Relaxed point defects in Ca3Au2O4 (C2/m)

Each is one defect in a periodic cell, named by the atoms that it adds and removes. Nearby atoms may have rearranged, and its site needn't be the most stable one. Unless it was free, the lattice is the bulk crystal's, which may come from another functional.

Ca in place of one O atom (Au16Ca25O31, charge +3, atomic moments summing to 0.8 μB), loosely relaxed in r2SCAN:
72
Lattice="5.5471 7.0248 6.6327 -5.5471 7.0248 -6.6327 -6.427 7.0248 6.4489" pbc="T T T"
Au -4.321 8.788 -3.967
Au -7.128 10.428 -2.832
O -4.57 8.686 -1.941
Ca -9.247 12.279 -1.582
Ca -3.27 10.489 -1.514
Ca -3.02 7.024 -1.341
O -7.567 10.499 -0.816
O -1.559 5.234 -0.71
O -1.559 8.815 -0.71
O -1.585 12.357 -0.678
Ca -6.027 12.289 -0.204
Ca -5.932 8.844 0.092
O -10.327 12.303 0.499
O -4.513 14.051 0.521
O -4.327 7.024 0.59
O -4.367 10.491 0.594
Ca -2.868 12.124 1.128
Ca -8.62 10.53 1.245
Ca -8.621 14.049 1.23
Ca -2.614 5.257 1.392
Ca -2.614 8.791 1.392
O -7.252 12.311 1.728
O -7.252 15.787 1.728
O -1.352 3.411 1.814
O -1.293 7.025 1.813
O -7.324 8.8 1.792
O -1.354 10.64 1.812
Au -5.163 14.051 2.511
Au -4.781 7.024 2.601
Au -4.832 10.505 2.631
Au 1.177 5.218 2.708
Au 1.175 8.833 2.708
Au 1.225 12.284 2.667
Au -2.632 14.046 3.038
Au -7.518 12.253 3.718
Au -7.517 15.842 3.718
Au -1.553 7.024 3.796
Au -7.561 8.764 3.768
Au -1.581 10.648 3.799
Ca -0.402 14.049 4.297
O -5.019 7.025 4.588
O -5.064 10.538 4.613
O -5.14 14.05 4.552
O -5.063 17.561 4.614
O 0.94 5.206 4.695
O 0.939 8.844 4.695
O 0.976 12.387 4.692
Ca 2.211 7.026 5.099
Ca -3.7 8.796 5.05
Ca 2.277 10.585 5.12
Ca -3.738 12.287 5.141
Ca -3.737 15.812 5.141
O -2.046 7.025 5.795
O -2.021 10.577 5.815
O -1.996 14.051 5.856
O 3.963 8.718 5.955
Ca -6.363 7.025 6.303
Ca -0.479 8.786 6.429
Ca -6.398 10.525 6.447
Ca -6.398 17.575 6.446
Ca -6.343 14.05 6.489
Ca -0.386 12.231 6.724
O -4.78 8.77 7.132
O 1.179 10.582 7.228
O -4.788 12.278 7.159
O -4.789 15.82 7.159
Ca 2.682 8.95 7.764
Ca -3.072 10.544 7.878
Ca -3.08 14.05 7.917
O -1.777 12.274 8.424
Au 0.715 10.571 9.264
Au -2.016 12.31 10.4

Ca in place of one O atom (Au16Ca25O31, charge -1, atomic moments summing to 0.7 μB), loosely relaxed in r2SCAN:
72
Lattice="5.5471 7.0248 6.6327 -5.5471 7.0248 -6.6327 -6.427 7.0248 6.4489" pbc="T T T"
Au -4.422 8.764 -3.902
Au -7.037 10.595 -2.845
O -4.606 8.807 -1.911
Ca -3.276 7.022 -1.46
Ca -9.212 12.269 -1.459
Ca -3.365 10.667 -1.443
O -1.306 1.804 -0.778
O -7.55 10.481 -0.833
O -1.302 12.242 -0.779
O -1.599 5.249 -0.731
O -1.597 8.795 -0.732
O -4.089 12.557 -0.412
Ca -6.029 8.618 -0.169
Ca -11.836 14.047 -0.152
Ca -6.007 11.674 0.39
O -10.369 12.286 0.54
O -4.382 7.022 0.585
O -4.414 10.109 0.693
Ca -2.663 5.292 1.262
Ca -2.662 8.754 1.261
Ca -2.686 12.212 1.302
Ca -8.686 14.047 1.254
O -7.382 8.779 1.621
O -1.475 14.047 1.638
O -1.34 7.022 1.674
O -7.605 12.165 1.736
O -7.607 15.931 1.734
O -1.335 3.547 1.778
O -1.332 10.498 1.778
Au -5.17 14.051 2.408
Au -4.793 7.024 2.621
Au -4.771 10.318 2.696
Au 1.126 12.305 2.731
Au 0.903 5.452 3.062
Au 0.905 8.587 3.065
Au -1.827 7.024 3.602
Au -7.422 8.891 3.625
Au -1.597 14.047 3.646
Au -7.677 12.212 3.722
Au -7.679 15.88 3.72
Au -1.492 10.475 3.787
O -5.032 14.046 4.476
O -4.978 7.023 4.624
O -5.003 10.51 4.647
O -5 17.584 4.646
O 0.941 12.26 4.722
Ca -3.698 12.314 4.958
Ca -3.697 15.779 4.958
Ca 2.88 7.021 5.167
Ca -3.666 8.802 5.176
Ca 2.181 10.401 5.191
Ca 0.142 7.019 5.435
O -2.125 7.024 5.703
O -2.032 14.048 5.669
O -2.005 10.591 5.799
O 1.456 8.508 6.219
Ca -6.378 10.62 6.427
Ca -6.3 14.048 6.37
Ca -6.377 17.474 6.426
Ca -0.482 12.452 6.464
O -4.721 12.345 6.934
O -4.72 15.751 6.934
Ca -0.463 9.394 7.018
O -4.823 8.783 7.173
O 1.133 10.958 7.324
Ca 2.859 8.856 7.934
Ca -3.395 10.723 7.908
Ca -3.307 14.048 7.867
Ca -3.394 17.373 7.906
O -1.836 12.292 8.253
Au 0.777 10.752 9.328
Au -1.872 12.174 10.256

Ca in place of one Au atom (Au15Ca25O32, charge +1), relaxed in r2SCAN:
72
Lattice="5.5471 7.0248 6.6327 -5.5471 7.0248 -6.6327 -6.427 7.0248 6.4489" pbc="T T T"
Au -4.389 8.793 -3.904
Au -7.154 10.533 -2.815
O -4.649 8.788 -1.918
Ca -9.315 12.28 -1.578
Ca -3.332 7.025 -1.429
Ca -3.319 10.552 -1.434
O -7.603 10.563 -0.791
O -1.648 5.233 -0.692
O -1.648 8.818 -0.693
O -1.606 12.293 -0.707
Ca -6.01 12.279 -0.218
Ca -5.992 8.78 -0.092
Ca 0.005 3.509 0.023
Ca 0.006 10.541 0.023
O -10.337 12.293 0.529
O -4.391 7.025 0.624
O -4.409 10.558 0.613
O -4.369 14.05 0.657
Ca -8.777 14.051 1.198
Ca -8.632 10.578 1.28
Ca -2.711 12.309 1.327
Ca -2.69 5.265 1.372
Ca -2.691 8.787 1.371
O -7.327 8.809 1.737
O -1.368 3.492 1.829
O -1.345 7.027 1.803
O -1.368 10.559 1.829
O -7.227 12.442 1.79
O -1.372 14.05 1.825
O -7.227 15.659 1.789
Ca -5.644 14.051 2.517
Au -4.852 7.025 2.633
Au -4.849 10.582 2.624
Au 1.174 5.253 2.708
Au 1.175 8.8 2.709
Au 1.159 12.284 2.73
Au -7.576 8.798 3.731
Au -1.609 7.027 3.792
Au -1.606 10.539 3.818
Au -7.625 12.266 3.775
Au -1.625 14.048 3.807
Au -7.623 15.832 3.775
O -5.101 7.024 4.625
O -5.099 10.566 4.611
O -5.002 14.049 4.593
O -5.099 17.533 4.612
O 0.916 5.274 4.691
O 0.917 8.776 4.692
O 0.898 12.286 4.716
Ca -3.769 8.795 5.054
Ca -3.729 12.305 5.126
Ca -3.73 15.794 5.126
Ca 2.247 7.025 5.19
Ca 2.229 10.523 5.201
O -2.078 7.026 5.81
O -2.056 10.512 5.842
O -2.03 14.05 5.836
O 3.942 8.782 5.926
Ca -0.463 8.797 6.417
Ca -6.383 14.05 6.437
Ca -0.444 12.295 6.541
Ca 5.521 7.024 6.627
O -4.791 8.781 7.161
O 1.14 10.518 7.248
O -4.798 12.268 7.158
O -4.798 15.83 7.159
Ca -3.085 10.496 7.913
Ca -3.105 14.05 7.919
Ca 2.836 8.767 7.961
O -1.781 12.266 8.37
Au 0.697 10.496 9.258
Au -2.03 12.272 10.364

Au in place of one O atom (Au17Ca24O31, charge +1), relaxed in r2SCAN:
72
Lattice="5.5471 7.0248 6.6327 -5.5471 7.0248 -6.6327 -6.427 7.0248 6.4489" pbc="T T T"
Au -4.274 8.922 -3.902
Au -7.132 10.479 -2.814
O -4.609 8.819 -1.925
Ca -3.288 7.024 -1.479
Ca -9.174 12.263 -1.545
Ca -3.274 10.536 -1.413
O -7.569 10.513 -0.798
O -1.597 5.255 -0.7
O -1.597 8.794 -0.7
O -1.634 12.311 -0.711
Ca -5.985 8.776 -0.091
Ca -5.976 12.287 -0.072
Ca 0.013 3.482 0.038
Ca -0.017 7.025 0.017
Ca 0.013 10.568 0.038
O -4.389 7.025 0.519
O -10.298 12.26 0.512
O -4.364 10.544 0.645
O -4.298 14.05 0.649
Ca -8.621 10.525 1.251
Ca -2.767 12.24 1.346
Ca -8.664 14.049 1.251
Ca -2.664 5.268 1.355
Ca -2.663 8.782 1.355
O -7.312 12.3 1.745
O -7.312 15.799 1.745
O -1.37 3.48 1.826
O -1.338 7.025 1.831
O -7.312 8.776 1.753
O -1.37 10.57 1.825
Au -0.463 14.047 2.025
Au -4.768 7.027 2.522
Au -4.843 10.507 2.656
Au 1.272 12.148 2.731
Au -4.802 14.05 2.656
Au 1.132 5.213 2.759
Au 1.131 8.837 2.757
Au -7.594 8.803 3.72
Au -7.569 12.282 3.736
Au -7.568 15.816 3.735
Au -1.529 7.024 3.824
Au -1.585 10.594 3.818
Au -1.793 14.049 4.064
O -4.842 7.025 4.503
O -5.099 10.469 4.644
O -5.117 14.05 4.631
O -5.099 17.631 4.644
O 0.907 8.807 4.749
O 0.937 12.254 4.708
O 0.907 5.242 4.75
Ca -3.626 8.812 5.088
Ca 2.198 7.025 5.164
Ca 2.273 10.538 5.22
Ca -3.834 12.261 5.154
Ca -3.834 15.839 5.153
O -1.978 7.025 5.845
O -2.023 10.562 5.835
O 3.913 8.764 5.921
O -2.227 14.05 6.021
Ca -0.439 12.299 6.542
Ca -0.429 8.788 6.56
O -4.751 8.813 7.145
O -4.852 12.262 7.198
O -4.852 15.837 7.197
O 1.182 10.531 7.278
Ca -3.074 10.549 7.884
Ca 2.779 8.834 7.979
Ca -3.176 14.05 8.012
O -1.765 12.298 8.387
Au 0.703 10.57 9.289
Au -2.048 12.271 10.354
Ca -0.898 14.05 12.508

Au in place of one O atom (Au17Ca24O31, charge -1), relaxed in r2SCAN:
72
Lattice="5.5471 7.0248 6.6327 -5.5471 7.0248 -6.6327 -6.427 7.0248 6.4489" pbc="T T T"
Au -4.247 9.041 -3.921
Au -7.152 10.484 -2.842
O -4.612 8.838 -1.939
Ca -9.198 12.223 -1.551
Ca -3.332 7.025 -1.521
Ca -3.288 10.546 -1.408
O -7.573 10.498 -0.822
O -1.625 5.265 -0.711
O -1.625 8.788 -0.709
O -1.656 12.314 -0.721
Ca -6.064 8.713 -0.184
Ca -5.99 12.296 -0.062
Ca 0.026 3.503 0.051
Ca -0.055 7.023 0.066
Ca 0.02 10.55 0.055
O -4.417 7.025 0.515
O -10.186 12.04 0.49
O -4.384 10.562 0.634
O -4.365 14.049 0.622
Ca -8.591 10.494 1.247
Ca -8.767 14.049 1.221
Ca -2.731 5.263 1.323
Ca -2.734 8.79 1.323
Ca -2.744 12.293 1.369
O -7.36 12.316 1.722
O -7.359 15.782 1.724
O -1.411 3.513 1.792
O -1.433 7.027 1.828
O -7.263 8.759 1.757
O -1.414 10.541 1.796
Au -0.293 14.046 2.077
Au -4.795 7.026 2.536
Au -4.861 10.542 2.639
Au 1.303 12.034 2.711
Au -4.938 14.05 2.66
Au 1.138 5.237 2.769
Au 1.136 8.813 2.77
Au -7.593 8.796 3.716
Au -7.6 12.303 3.716
Au -2.209 14.08 3.727
Au -7.602 15.796 3.719
Au -1.588 7.026 3.824
Au -1.598 10.588 3.794
O -4.849 7.027 4.533
O -5.121 10.514 4.625
O -5.133 17.596 4.622
O 0.934 12.237 4.693
O -5.249 14.049 4.675
O 0.889 5.247 4.758
O 0.891 8.802 4.76
Ca -3.65 8.853 5.082
Ca 2.171 7.024 5.165
Ca 2.261 10.531 5.22
Ca -3.848 12.321 5.16
Ca -3.868 15.791 5.162
O -2.01 7.025 5.846
O -2.017 10.572 5.814
O 3.896 8.762 5.907
O -2.189 14.041 6.05
Ca -0.51 12.355 6.456
Ca -0.443 8.777 6.571
O -4.639 9.031 7.125
O -4.86 12.305 7.211
O -4.866 15.794 7.212
O 1.163 10.516 7.265
Ca -3.043 10.58 7.878
Ca 2.8 8.791 7.992
Ca -3.153 14.048 7.999
O -1.717 12.313 8.394
Au 0.682 10.54 9.269
Au -2.048 12.276 10.353
Ca -0.956 14.049 12.529

Au in place of one Ca atom (Au17Ca23O32, charge +1), loosely relaxed in r2SCAN:
72
Lattice="5.5471 7.0248 6.6327 -5.5471 7.0248 -6.6327 -6.427 7.0248 6.4489" pbc="T T T"
Au -4.423 8.781 -3.828
Au -7.117 10.553 -2.811
O -4.665 8.823 -1.848
Ca -9.163 12.358 -1.539
Ca -3.366 7.026 -1.434
Ca -3.306 10.561 -1.428
O -1.586 5.227 -0.767
O -1.586 8.825 -0.767
O -7.575 10.576 -0.776
O -1.582 12.29 -0.691
Ca -5.982 12.349 -0.114
Ca -0.035 3.553 -0.038
Ca -6 8.803 -0.044
Ca -0.037 10.496 -0.039
O -4.403 7.025 0.631
O -10.256 12.507 0.631
O -4.363 14.05 0.616
O -4.393 10.571 0.66
Au -8.889 14.05 1.167
Ca -2.699 5.265 1.339
Ca -2.7 8.787 1.339
Ca -8.705 10.557 1.269
Ca -2.674 12.297 1.382
O -1.366 7.026 1.629
O -7.578 15.52 1.65
O -7.373 8.827 1.749
O -7.578 12.583 1.651
O -1.342 3.523 1.82
O -1.343 10.528 1.82
O -1.319 14.051 1.836
Au -4.814 14.052 2.625
Au 1.147 5.263 2.724
Au -4.828 7.023 2.651
Au 1.148 8.788 2.725
Au -4.831 10.54 2.681
Au 1.126 12.295 2.805
Au -1.5 7.024 3.622
Au -7.572 8.801 3.741
Au -7.647 12.388 3.67
Au -7.647 15.708 3.67
Au -1.569 10.522 3.821
Au -1.573 14.049 3.833
O -5.032 7.026 4.647
O -5.027 14.05 4.609
O 0.924 5.279 4.722
O 0.925 8.773 4.723
O -5.015 10.47 4.682
O -5.015 17.63 4.682
O 0.883 12.252 4.786
Ca -3.614 8.718 5.092
Ca -3.705 12.274 5.098
Ca -3.706 15.826 5.1
Ca 2.264 7.025 5.181
Ca 2.244 10.515 5.206
O -1.845 7.026 5.614
O 3.967 8.784 5.943
O -2.028 10.502 5.856
O -2.044 14.051 5.851
Ca -6.4 14.048 6.383
Ca -0.435 8.728 6.519
Ca -0.452 12.273 6.589
O -4.81 12.251 7.157
O -4.812 15.849 7.157
O -4.708 8.572 7.262
O 1.156 10.506 7.294
Ca -3.156 10.521 7.903
Ca -3.13 14.052 7.912
Ca 2.872 8.779 8.015
O -1.827 12.252 8.382
Au 0.716 10.536 9.314
Au -2.026 12.271 10.374
Ca -0.91 14.048 13.042

Au in place of one Ca atom (Au17Ca23O32, charge -1), relaxed in r2SCAN:
72
Lattice="5.5471 7.0248 6.6327 -5.5471 7.0248 -6.6327 -6.427 7.0248 6.4489" pbc="T T T"
Au -4.413 8.805 -3.933
Au -7.142 10.546 -2.832
O -4.623 8.767 -1.919
Ca -3.27 7.027 -1.49
Ca -3.318 10.541 -1.46
Ca -9.228 12.358 -1.414
O -7.579 10.54 -0.807
O -1.634 5.269 -0.712
O -1.623 8.795 -0.712
O -1.626 12.301 -0.725
Ca -5.978 8.787 -0.091
Ca -6.01 12.333 -0.105
Ca -11.92 14.054 -0.138
O -4.393 7.025 0.624
O -4.37 10.531 0.607
O -4.367 14.051 0.601
Ca -2.708 5.282 1.346
Ca -2.703 8.777 1.347
Ca -8.7 10.549 1.253
Ca -2.688 12.289 1.341
O -1.353 7.029 1.721
O -7.361 8.78 1.712
O -7.291 15.88 1.748
O -1.37 3.529 1.803
O -1.36 10.531 1.808
O -7.239 12.166 1.764
O -1.36 14.052 1.816
Au -8.717 14.045 1.906
Au -4.799 10.51 2.636
Au -4.822 14.053 2.613
Au 1.139 5.285 2.707
Au -4.822 7.024 2.655
Au 1.14 8.771 2.708
Au 1.148 12.282 2.696
Au -1.559 7.026 3.719
Au -7.592 8.781 3.709
Au -7.535 12.192 3.747
Au -7.537 15.905 3.744
Au -1.593 10.532 3.805
Au -1.589 14.05 3.81
O -5.008 10.493 4.631
O -5.054 14.051 4.603
O -5.006 17.609 4.632
O 0.913 5.274 4.706
O -5.057 7.024 4.65
O 0.911 8.779 4.706
O 0.925 12.313 4.708
Ca -3.725 12.28 5.081
Ca -3.724 15.821 5.082
Ca 2.26 7.027 5.172
Ca -3.686 8.72 5.22
Ca 2.227 10.536 5.176
O -1.935 7.024 5.72
O -2.035 10.534 5.828
O -2.041 14.05 5.825
O 3.917 8.78 5.908
Ca -6.458 10.565 6.399
Ca -6.423 14.053 6.408
Ca -6.454 17.541 6.4
Ca -0.464 8.739 6.527
Ca -0.435 12.288 6.539
O -4.972 8.948 7.126
O -4.829 12.323 7.136
O -4.825 15.779 7.138
O -4.959 19.16 7.127
O 1.165 10.542 7.241
Ca -3.166 10.521 7.884
Ca -3.141 14.048 7.881
Ca 2.856 8.79 7.974
O -1.818 12.284 8.344
Au 0.741 10.566 9.269
Au -2.046 12.292 10.341

Au in place of one Ca atom (Au17Ca23O32, charge -2, atomic moments summing to 0.7 μB), relaxed in r2SCAN:
72
Lattice="5.5471 7.0248 6.6327 -5.5471 7.0248 -6.6327 -6.427 7.0248 6.4489" pbc="T T T"
Au -4.438 8.874 -3.926
Au -7.147 10.549 -2.846
O -4.656 8.788 -1.903
Ca -3.297 7.026 -1.543
Ca -3.32 10.534 -1.464
Ca -9.235 12.349 -1.411
O -7.583 10.54 -0.818
O -1.663 5.282 -0.728
O -1.657 8.776 -0.726
O -1.625 12.303 -0.722
Ca -5.988 8.796 -0.076
Ca -6.006 12.335 -0.111
Ca -11.876 14.051 -0.084
O -4.417 7.025 0.635
O -4.359 10.523 0.597
O -4.361 14.051 0.596
Ca -2.725 5.288 1.326
Ca -2.722 8.767 1.327
Ca -8.682 10.578 1.261
Ca -2.69 12.285 1.333
O -1.363 7.027 1.719
O -7.385 8.763 1.71
O -1.392 3.543 1.784
O -1.388 10.513 1.786
O -7.048 11.99 1.802
O -1.366 14.052 1.821
O -7.076 16.083 1.793
Au -8.758 14.052 2.042
Au -4.785 10.492 2.628
Au -4.827 14.052 2.609
Au 1.138 5.279 2.701
Au -4.84 7.025 2.67
Au 1.14 8.774 2.7
Au 1.117 12.206 2.705
Au -1.565 7.025 3.718
Au -7.601 8.775 3.708
Au -7.51 12.147 3.742
Au -7.512 15.953 3.742
Au -1.598 10.529 3.789
Au -1.592 14.05 3.814
O -4.996 10.489 4.625
O -5.054 14.051 4.602
O -4.996 17.61 4.625
O 0.922 5.277 4.701
O -5.059 7.024 4.671
O 0.921 8.774 4.701
O 0.891 12.288 4.728
Ca -3.729 12.278 5.083
Ca -3.728 15.823 5.084
Ca 2.269 7.026 5.171
Ca -3.69 8.726 5.223
Ca 2.225 10.542 5.17
O -1.934 7.025 5.722
O -2.037 10.537 5.816
O -2.05 14.05 5.825
O 3.92 8.776 5.91
Ca -6.467 10.576 6.385
Ca -6.449 14.051 6.39
Ca -6.464 17.526 6.387
Ca -0.46 8.742 6.521
Ca -0.443 12.281 6.554
O -4.977 9.002 7.118
O -4.845 12.333 7.126
O -4.844 15.766 7.126
O -4.97 19.098 7.117
O 1.182 10.552 7.231
Ca -3.143 10.498 7.892
Ca -3.169 14.049 7.872
Ca 2.856 8.792 7.966
O -1.839 12.307 8.342
Au 0.758 10.583 9.262
Au -2.053 12.3 10.341
